Relaxed structures from a DFT study of an O vacancy near the interface of amorphous Al2O3 on β-Ga2O3(-201)

They can include metastable forms and reference structures, such as a clean host or a free molecule. Learned potentials proposed many of the starting structures, and made any amorphous part.

A periodic cell (Al96Ga120O323, charge +1, net moment 1 μB), relaxed in HSE06:
539
Lattice="10.9108 10.5813 0 -10.2616 10.5813 0 0 0 25.3893" pbc="T T T"
Al 0.461 9.946 0.022
Al 0.793 20.537 0.028
Ga -4.618 8.689 0.102
Ga 5.979 8.714 0.134
Ga 3.684 6.681 0.228
Ga 3.996 17.244 0.222
Ga -0.702 2.276 0.345
Ga 1.701 4.255 0.422
Ga -2.425 10.732 0.418
Ga 8.169 10.752 0.423
Ga -0.388 12.837 0.358
Ga 2.008 14.825 0.446
O 3.391 4.869 0.8
O -5.14 6.952 0.759
O 5.456 6.962 0.768
O 3.695 15.444 0.817
O 1.005 2.685 1.05
O 0.419 5.537 1.049
O -2.984 9.085 1.01
O 7.619 9.101 1.029
O -5.817 9.972 1.09
O 4.767 9.968 1.108
O 1.305 13.258 1.076
O 0.721 16.107 1.066
O -2.183 6.147 1.159
O -0.669 11.055 1.168
O 9.931 11.069 1.169
O 4.21 12.504 1.239
O -4.06 14.61 1.181
O 6.535 14.615 1.159
O -1.871 16.724 1.17
O 2.611 7.708 1.285
O -0.098 8.505 1.306
O -8.732 10.441 1.317
O 1.845 10.438 1.316
O -3.602 12.026 1.268
O 6.983 12.034 1.257
O -6.381 12.494 1.26
O 2.938 18.286 1.289
O 0.229 19.09 1.318
O -1.768 3.403 1.405
O -1.474 13.97 1.398
Ga -4.14 5.897 2.009
Ga -3.81 16.487 2.021
Ga -5.924 14.362 2.092
Ga 4.661 14.353 2.085
Ga 1.039 7.2 2.245
Ga -1.898 8.035 2.174
Ga -7.374 9.288 2.171
Ga 3.214 9.291 2.167
Ga -8.186 12.2 2.231
Ga 2.397 12.193 2.233
Ga -1.568 18.628 2.192
Ga 1.364 17.785 2.252
Ga -5.197 11.39 2.441
Ga 5.393 11.388 2.417
Ga -1.213 4.961 2.478
Ga -2.993 13.493 2.513
Ga 7.596 13.494 2.477
Ga -0.889 15.54 2.477
Ga 0.258 10.117 2.625
Ga 0.585 20.706 2.628
O 4.932 5.333 3.116
O -3.474 7.375 3.13
O 7.115 7.382 3.141
O 3.077 13.808 3.149
O 5.255 15.908 3.109
O 2.758 3.233 3.15
O -0.69 6.724 3.257
O -6.944 10.971 3.304
O 3.638 10.98 3.298
O -4.756 13.115 3.349
O 5.829 13.118 3.333
O -0.369 17.308 3.263
O -2.92 4.647 3.359
O 2.078 6.042 3.424
O -6.295 8.193 3.411
O 4.29 8.197 3.415
O 1.484 8.841 3.409
O -1.336 9.461 3.435
O 9.257 9.472 3.446
O -2.592 15.228 3.371
O 2.397 16.621 3.426
O 1.812 19.427 3.412
O 0.624 1.099 3.471
O -4.126 10.26 3.505
O 6.458 10.268 3.507
O 0.943 11.67 3.475
O -0.061 3.939 3.557
O -1.931 12.351 3.605
O 8.653 12.359 3.595
O 0.256 14.514 3.558
Ga 3.782 6.511 3.964
Ga -4.598 8.541 4.013
Ga 5.986 8.551 4.017
Ga 4.107 17.087 3.957
Ga 1.656 4.374 4.069
Ga 1.977 14.95 4.068
Ga -0.578 2.28 4.15
Ga -2.466 10.688 4.161
Ga 8.117 10.7 4.158
Ga -0.251 12.854 4.158
Ga -0.823 6.881 5.134
Ga -0.499 17.462 5.139
Ga -3.019 4.766 5.211
Ga -7.061 11.098 5.166
Ga 3.524 11.102 5.16
Ga -4.876 13.228 5.213
Ga 5.709 13.228 5.196
Ga -2.692 15.35 5.224
Ga 1.386 8.955 5.253
Ga 1.712 19.535 5.256
O -1.312 5.204 5.719
O 0.859 7.277 5.735
O -7.51 9.427 5.746
O 3.074 9.43 5.744
O -5.358 11.536 5.714
O 5.226 11.539 5.711
O 7.406 13.661 5.745
O -0.986 15.786 5.726
O 1.184 17.857 5.736
O -3.177 13.661 5.752
O 1.503 4.486 5.933
O 3.675 6.604 5.867
O -4.714 8.704 5.895
O 5.87 8.707 5.899
O 4.558 14.417 5.949
O 1.826 15.066 5.933
O 4.001 17.183 5.862
O -0.706 2.389 5.997
O -4.167 5.956 5.954
O -1.967 8.052 5.953
O 0.214 10.164 5.992
O -2.568 10.837 6
O 8.018 10.838 5.998
O -8.189 12.29 5.976
O 2.394 12.291 5.974
O -0.382 12.971 6.003
O -6.028 14.419 5.958
O -3.843 16.539 5.963
O -1.644 18.632 5.958
O 0.541 20.743 5.993
Ga -6.481 8.349 6.943
Ga 4.102 8.353 6.945
Ga 5.183 15.962 6.944
Ga 0.509 1.134 6.99
Ga 2.683 3.252 6.98
Ga -0.293 4.143 6.989
Ga 4.857 5.384 6.953
Ga 1.903 6.233 6.96
Ga -3.527 7.488 6.958
Ga 7.058 7.49 6.965
Ga -1.348 9.587 6.991
Ga 9.238 9.587 6.991
Ga -4.325 10.481 6.979
Ga 6.259 10.484 6.977
Ga 0.833 11.716 6.993
Ga -2.15 12.609 7.023
Ga 8.434 12.608 7.017
Ga 3.009 13.833 6.976
Ga 0.033 14.724 6.995
Ga 2.229 16.812 6.959
O 2.525 7.786 7.948
O 2.852 18.364 7.947
O 0.921 2.902 7.997
O -1.856 3.577 8.003
O 3.107 5.026 7.992
O 0.348 5.664 7.995
O -5.306 7.125 7.975
O 5.278 7.127 7.981
O -3.124 9.229 7.992
O 7.46 9.23 7.993
O -5.87 9.894 7.971
O 4.714 9.897 7.971
O -0.944 11.361 8.011
O 9.643 11.359 8.006
O -3.717 12.03 8.001
O 6.87 12.031 7.997
O 1.246 13.485 8
O -1.532 14.159 8.012
O 3.433 15.606 7.988
O 0.674 16.246 8
O -2.497 6.423 8.216
O -0.312 8.522 8.224
O -8.714 10.642 8.222
O 1.871 10.644 8.223
O -6.534 12.769 8.214
O 4.052 12.771 8.211
O -4.365 14.9 8.221
O 6.222 14.9 8.213
O -2.173 17.004 8.223
O 0.013 19.101 8.225
Ga -3.007 4.762 8.802
Ga -0.805 6.848 8.793
Ga 1.385 8.961 8.776
Ga -7.018 11.085 8.764
Ga 3.567 11.089 8.765
Ga -4.856 13.227 8.796
Ga 5.731 13.228 8.79
Ga -2.683 15.344 8.812
Ga -0.48 17.428 8.799
Ga 1.711 19.54 8.774
Ga -5.405 7.241 9.843
Ga 0.797 3.031 9.858
Ga 2.986 5.141 9.863
Ga 5.177 7.242 9.85
Ga 7.354 9.35 9.858
Ga -3.23 9.352 9.857
Ga -1.059 11.483 9.869
Ga 9.528 11.478 9.864
Ga 1.122 13.617 9.861
Ga 3.313 15.723 9.859
O 0.314 1.345 10.405
O 2.497 3.458 10.406
O 4.677 5.576 10.435
O -3.718 7.675 10.421
O 6.866 7.673 10.426
O -1.542 9.801 10.417
O 9.044 9.795 10.414
O 0.637 11.933 10.411
O 2.822 14.042 10.405
O 5.005 16.158 10.429
O -0.361 4.223 10.636
O -6.57 8.424 10.622
O 4.012 8.424 10.628
O 1.262 9.082 10.636
O -4.387 10.557 10.625
O 6.194 10.556 10.617
O -7.13 11.206 10.627
O 3.453 11.209 10.626
O 8.371 12.676 10.637
O -0.037 14.806 10.646
O 1.589 19.656 10.634
O -3.104 4.881 10.669
O 1.836 6.325 10.673
O -0.91 6.979 10.659
O -2.213 12.681 10.65
O -4.96 13.341 10.661
O 5.627 13.342 10.654
O -2.783 15.462 10.681
O 2.161 16.904 10.672
O -0.589 17.554 10.667
Ga -5.941 9.971 11.622
Ga 4.645 9.974 11.623
Ga -8.905 10.848 11.628
Ga 1.681 10.854 11.63
Ga -3.775 12.099 11.65
Ga 6.81 12.096 11.643
Ga -1.915 3.643 11.652
Ga 0.262 5.752 11.683
Ga -2.688 6.62 11.708
Ga 2.458 7.863 11.665
Ga -0.497 8.729 11.666
Ga -6.726 12.981 11.667
Ga 3.862 12.984 11.665
Ga -1.589 14.229 11.665
Ga -4.563 15.102 11.714
Ga 6.029 15.099 11.706
Ga 0.589 16.335 11.692
Ga -2.37 17.199 11.72
Ga 2.788 18.44 11.658
Ga -0.175 19.303 11.666
O 0.115 10.287 12.626
O -8.277 12.38 12.633
O 2.31 12.386 12.636
O 0.442 20.859 12.62
O -4.258 6.059 12.694
O -2.061 8.171 12.655
O -7.709 9.597 12.666
O 2.876 9.605 12.667
O -5.527 11.746 12.723
O 5.06 11.747 12.714
O -3.334 13.87 12.746
O 7.259 13.871 12.734
O -6.137 14.532 12.665
O 4.454 14.535 12.659
O -3.943 16.642 12.706
O -1.738 18.748 12.662
O -0.876 2.57 12.834
O -1.462 5.409 12.773
O 0.686 7.532 12.783
O -4.908 8.906 12.84
O 5.678 8.905 12.84
O 7.843 11.018 12.84
O -1.15 15.975 12.792
O 1.003 18.101 12.784
O 1.294 4.668 12.859
O -2.742 11.029 12.855
O -0.549 13.162 12.858
O 1.625 15.253 12.864
O 3.459 6.836 12.96
O 3.79 17.418 12.953
Ga 9.541 11.472 13.344
Ga 0.819 2.988 13.385
Ga -3.221 9.346 13.401
Ga 7.364 9.344 13.412
Ga -1.042 11.481 13.358
Ga 1.151 13.575 13.398
Ga 2.961 5.14 13.457
Ga -5.42 7.258 13.455
Ga 5.157 7.266 13.466
Ga 3.295 15.723 13.457
Al -7.797 9.706 14.433
Al 2.793 9.731 14.433
Al -5.598 11.777 14.524
Al 5 11.782 14.516
Al -3.388 13.945 14.536
Al 7.218 13.951 14.53
Al -1.435 5.483 14.595
Al 0.566 7.638 14.593
Al -1.129 16.04 14.616
Al 0.871 18.199 14.594
O 4.449 10.148 14.943
O -6.144 10.14 14.953
O -3.971 12.33 15.028
O 6.627 12.332 15
O -2.036 3.864 15.08
O 0.197 5.973 15.118
O -8.971 10.792 15.147
O 1.62 10.819 15.149
O -1.74 14.42 15.13
O 0.506 16.532 15.124
O 0.73 2.876 15.21
O 2.166 8.235 15.155
O -3.328 9.486 15.245
O 9.407 11.547 15.182
O -1.184 11.573 15.201
O 1.068 13.483 15.229
O -4.601 15.097 15.214
O 6.002 15.098 15.211
O 2.475 18.793 15.15
O 2.869 5.02 15.267
O -2.559 6.664 15.317
O -5.233 7.354 15.3
O 5.341 7.365 15.314
O 7.265 9.477 15.255
O 3.207 15.613 15.266
O -2.249 17.231 15.328
O -0.595 8.751 15.387
O -6.743 12.869 15.371
O 3.859 12.879 15.358
O -0.282 19.316 15.398
Al -4.137 6.054 15.914
Al -3.833 16.638 15.915
Al -8.421 12.262 16.002
Al 2.193 12.283 16.004
Al -5.011 9.021 16.149
Al -2.957 11.21 16.102
Al 7.637 11.242 16.107
Al -6.211 14.464 16.099
Al 4.393 14.469 16.099
Al -0.936 2.717 16.206
Al 5.566 9.048 16.164
Al -0.093 10.342 16.179
Al 10.489 10.336 16.166
Al -0.605 13.279 16.229
Al -2.113 8.285 16.422
Al 8.453 8.289 16.426
Al 1.686 15.716 16.446
Al 1.37 5.167 16.454
Al 2.644 18.864 16.947
Al 2.345 8.315 16.954
O 0.108 1.352 17.117
O -4.626 10.677 17.081
O 5.973 10.701 17.058
O 0.428 11.938 17.129
O 8.308 12.819 17.077
O -0.077 4.161 17.177
O -6.649 8.994 17.235
O -1.851 10.17 17.213
O 8.726 10.194 17.229
O -2.307 12.74 17.186
O 0.214 14.732 17.194
O 1.515 6.791 17.348
O -3.824 8.069 17.325
O 6.75 8.079 17.345
O 3.953 9.044 17.259
O -3.652 5.243 17.396
O 2.979 14.745 17.429
O -3.354 15.831 17.405
O 1.818 17.345 17.352
O 2.675 4.202 17.459
O 1.038 9.446 17.456
O -7.671 11.581 17.543
O 2.929 11.604 17.543
O 1.35 20.009 17.456
O -1.266 7.19 17.698
O -5.165 14.092 17.654
O 5.422 14.094 17.663
O -0.965 17.773 17.712
Al -6.208 10.648 17.865
Al 4.423 10.719 17.91
Al -3.309 14.004 18.094
Al 7.307 13.987 18.081
Al -9.205 10.98 18.284
Al 1.406 10.998 18.281
Al -2.373 5.949 18.357
Al -2.077 16.541 18.367
Al 3.854 4.146 18.724
Al 0.329 7.44 18.68
Al 4.138 14.68 18.721
Al 0.639 18.007 18.683
Al 8.129 11.143 18.801
Al -2.456 11.204 18.763
Al -0.351 4.114 18.906
Al -0.057 14.698 18.923
O -2.103 4.261 18.969
O -1.815 14.848 18.982
Al -3.935 8.296 19.091
Al 6.632 8.298 19.112
O 6.955 12.511 19.171
O -3.7 12.578 19.257
O 0.124 5.757 19.547
O 2.098 7.922 19.629
O -5.97 10.938 19.644
O 0.425 16.337 19.562
O 2.44 18.492 19.628
O 4.194 5.586 19.682
O -3.085 6.832 19.711
O -5.65 8.309 19.685
O 4.926 8.36 19.723
O -3.052 9.695 19.665
O 7.555 9.655 19.7
O 4.697 11.036 19.658
O 4.498 16.122 19.662
O -2.796 17.402 19.734
O 0.499 2.885 19.845
O -0.29 8.608 19.911
O -1.132 11.312 19.873
O 9.48 11.284 19.877
O 0.778 13.478 19.872
O 0.04 19.171 19.922
O -9.092 10.752 19.955
O 1.481 10.773 19.953
O -6.683 13.543 20.037
O 3.807 13.52 20.007
Al 3.602 7.215 20.122
Al 3.935 17.727 20.082
Al -5.181 12.45 20.197
Al 5.545 12.66 20.28
Al 1.961 3.079 20.812
Al 1.219 9.127 20.841
Al -6.225 9.619 20.782
Al -1.542 9.647 20.834
Al 4.416 9.742 20.8
Al 2.26 13.661 20.824
Al -0.049 1.281 20.896
Al 9.06 9.631 20.86
Al 0.256 11.881 20.896
Al 1.547 19.678 20.852
O 6.137 14.311 20.977
Al 5.05 5.406 21.342
Al 0.328 5.832 21.291
Al 5.362 15.892 21.34
Al 0.648 16.408 21.307
Al -2.591 6.52 21.385
Al -2.262 17.108 21.402
O 1.692 4.676 21.638
O 1.99 15.254 21.672
O -1.34 5.256 21.831
O -6.481 6.892 21.773
O 4.099 6.89 21.814
O -7.696 9.42 21.78
O 2.917 9.44 21.764
O -1.032 15.833 21.841
O 1.606 1.837 21.945
O -1.948 8.065 21.907
O -0.003 10.264 21.903
O -4.823 12.191 21.93
O -1.614 18.641 21.928
O 0.339 20.837 21.913
O 0.906 7.328 21.994
O 5.724 12.072 21.977
O 1.884 12.421 21.958
O 1.22 17.911 22.005
O -4.171 6.263 22.063
O 6.425 6.27 22.113
O 5.549 9.348 22.084
O -5.058 9.37 22.061
O -1.07 2.228 22.232
O -0.778 12.811 22.24
O -2.456 10.588 22.3
O 8.15 10.572 22.322
O 4.31 4.354 22.629
Al -4.108 10.692 22.728
Al -5.095 7.671 22.808
Al 6.492 10.677 22.754
Al 5.934 13.734 22.764
O 4.616 15.015 22.769
Al -1.69 3.75 22.896
Al 5.497 7.7 22.85
Al -4.69 13.702 22.915
Al -1.38 14.33 22.907
Al 2.665 4.775 23.135
Al -1.005 11.242 23.206
Al 9.596 11.246 23.212
Al 2.973 15.353 23.173
O -3.387 3.709 23.49
O -3.095 14.276 23.489
Al -7.485 9.421 23.564
Al 3.102 9.432 23.556
Al 1.745 1.735 23.674
Al 0.986 7.378 23.724
Al -1.955 8.308 23.656
Al 2.051 12.317 23.68
Al 1.303 17.965 23.736
Al -1.627 18.903 23.675
O -3.668 7.995 23.967
O 6.926 8.003 23.997
O 2.101 3.427 24.125
O -7.201 11.126 24.099
O 3.373 11.133 24.102
O 2.371 14.007 24.15
O 2.228 6.145 24.181
O -0.716 7.055 24.228
O -6.307 8.182 24.171
O 4.27 8.187 24.187
O 2.53 16.735 24.209
O -0.397 17.643 24.243
O 1.526 8.961 24.255
O 1.853 19.543 24.269
O 0.248 1.044 24.35
O -0.824 4.165 24.401
O -1.177 9.743 24.388
O 9.425 9.75 24.402
O 0.554 11.619 24.356
O 5.6 13.018 24.408
O -0.54 14.754 24.412
O -4.401 10.526 24.474
O 6.193 10.519 24.503
O -5.001 13.001 24.486
O -2.006 12.262 24.681
O 8.596 12.27 24.677
Al 4.814 11.574 25.144
Al 7.15 13.473 25.148
Al -5.784 11.52 25.189
Al -3.418 13.443 25.221
Al -0.992 5.673 25.293
Al -0.681 16.261 25.301
